Relaxed structures: LaScO3/LaAl0.25Lu0.75O3 on BaSnO3(001)

Each layer is strained to the substrate's lattice, and an alloy is one ordered cell. In a superlattice, the layers' middles were held while the interfaces relaxed.

Bulk LaAl0.25Lu0.75O3, strained in its (001) plane, started from a⁻a⁻c⁺ tilts (LaAl0.25Lu0.75O3), relaxed in r2SCAN:
{"group": "P-1", "cell": {"a": 5.842, "b": 5.842, "c": 8.152, "alpha": 90.1, "beta": 90.48, "gamma": 90.0}, "sites": [["Al", "1a", 0, 0, 0], ["La", "2i", 0.0376, 0.5088, 0.7605], ["La", "2i", 0.4542, 0.0082, 0.2403], ["Lu", "1b", 0, 0, 0.5], ["Lu", "1e", 0.5, 0.5, 0], ["Lu", "1h", 0.5, 0.5, 0.5], ["O", "2i", 0.0331, 0.9013, 0.2309], ["O", "2i", 0.1881, 0.3102, 0.4372], ["O", "2i", 0.199, 0.269, 0.0502], ["O", "2i", 0.2733, 0.8012, 0.9505], ["O", "2i", 0.3115, 0.8115, 0.5567], ["O", "2i", 0.4571, 0.389, 0.7512]]}

Bulk LaAl0.25Lu0.75O3, strained in its (001) plane, started from a⁻a⁻c⁻ tilts (LaAl0.25Lu0.75O3), relaxed in r2SCAN:
{"group": "P-1", "cell": {"a": 5.842, "b": 5.842, "c": 8.151, "alpha": 90.1, "beta": 90.47, "gamma": 90.0}, "sites": [["Al", "1a", 0, 0, 0], ["La", "2i", 0.0376, 0.5088, 0.7605], ["La", "2i", 0.4542, 0.0081, 0.2404], ["Lu", "1b", 0, 0, 0.5], ["Lu", "1e", 0.5, 0.5, 0], ["Lu", "1h", 0.5, 0.5, 0.5], ["O", "2i", 0.0331, 0.9013, 0.2309], ["O", "2i", 0.1881, 0.3103, 0.4373], ["O", "2i", 0.199, 0.269, 0.0502], ["O", "2i", 0.2733, 0.8011, 0.9505], ["O", "2i", 0.3116, 0.8116, 0.5566], ["O", "2i", 0.4571, 0.3891, 0.7512]]}

A superlattice of the two layers (3 Al, 24 La, 8 Lu, 72 O and 13 Sc atoms), relaxed in r2SCAN:
120
Lattice="5.842 0 0 0 5.842 0 0.0384 -0.1873 48.3527" pbc="T T T"
O 4.267 1.209 0.352
O 4.622 4.228 0.352
O 0.542 0.155 1.844
La 5.806 2.656 1.905
O 2.325 3.124 1.945
La 2.969 5.608 1.884
O 4.009 1.04 3.542
O 4.761 3.969 3.584
Lu 2.93 2.88 4.034
Lu 5.835 5.805 4.05
O 1.099 1.781 4.499
O 1.814 4.695 4.551
O 3.567 2.62 6.102
La 2.87 0.164 6.174
La 0.057 3.132 6.172
O 5.273 5.593 6.252
O 1.175 1.532 7.748
O 1.585 4.614 7.742
Lu 2.935 2.853 8.151
Al 0.014 5.774 8.151
O 4.285 1.091 8.56
O 4.695 4.174 8.554
O 0.594 0.109 10.033
La 5.812 2.569 10.11
La 2.99 5.538 10.103
O 2.29 3.086 10.179
O 4.05 1.001 11.715
O 4.761 3.924 11.764
Lu 2.942 2.819 12.227
Lu 0.021 5.74 12.227
O 1.123 1.714 12.689
O 1.834 4.636 12.739
O 3.594 2.551 14.274
La 0.072 3.069 14.343
La 2.894 0.1 14.35
O 5.29 5.528 14.421
O 1.189 1.466 15.889
O 1.597 4.544 15.888
Lu 2.947 2.786 16.299
Al 0.028 5.708 16.287
O 4.296 1.024 16.699
O 4.704 4.107 16.693
O 0.609 0.041 18.152
La 5.826 2.508 18.234
La 3.006 5.472 18.242
O 2.303 3.018 18.33
O 4.069 0.952 19.846
O 4.771 3.856 19.867
Lu 0.037 5.669 20.317
Lu 2.965 2.766 20.384
O 1.155 1.63 20.838
O 1.839 4.57 20.866
O 5.245 5.432 22.438
La 2.899 0.076 22.471
O 3.6 2.507 22.469
La 0.097 2.999 22.457
O 1.249 1.535 24.017
O 1.742 4.454 24.021
Sc 2.967 2.737 24.446
Sc 0.023 5.658 24.434
O 4.17 1.014 24.879
O 4.663 3.94 24.874
O 0.629 0.015 26.425
La 5.833 2.486 26.433
O 2.364 2.934 26.43
La 3.001 5.408 26.436
O 4.16 1.002 28.011
O 4.677 3.923 28.01
Sc 2.958 2.733 28.418
Sc 0.038 5.654 28.416
O 1.24 1.543 28.828
O 1.757 4.465 28.828
La 2.915 0.061 30.405
O 3.55 2.531 30.406
La 0.082 2.982 30.404
O 5.289 5.452 30.406
O 1.241 1.543 31.976
O 1.757 4.464 31.976
Sc 2.959 2.734 32.392
Sc 0.038 5.655 32.392
O 4.162 1.004 32.807
O 4.678 3.925 32.807
O 0.63 0.016 34.387
La 5.834 2.486 34.387
O 2.368 2.937 34.387
La 3.006 5.407 34.387
O 4.162 1.004 35.967
O 4.678 3.925 35.967
Sc 2.959 2.734 36.382
Sc 0.038 5.655 36.382
O 1.241 1.543 36.797
O 1.757 4.464 36.797
La 2.913 0.06 38.377
O 3.551 2.531 38.377
La 0.085 2.981 38.377
O 5.289 5.452 38.377
O 1.242 1.547 39.971
O 1.758 4.47 39.97
Sc 2.961 2.74 40.387
Sc 0.038 5.66 40.394
O 4.163 1.012 40.815
O 4.679 3.931 40.818
O 0.619 0.026 42.408
La 5.836 2.495 42.41
O 2.376 2.947 42.392
La 3.004 5.419 42.403
O 4.146 0.994 44.012
O 4.695 3.931 44.032
Sc 0.047 -0.168 44.435
Sc 2.949 2.739 44.393
O 1.221 1.577 44.799
O 1.775 4.492 44.806
La 2.924 0.04 46.409
O 3.514 2.556 46.379
La 0.073 2.99 46.423
O 5.375 5.513 46.497
O 1.277 1.417 47.973
O 1.619 4.443 47.961
Sc 2.952 2.731 48.338
Al 0.056 5.653 48.344
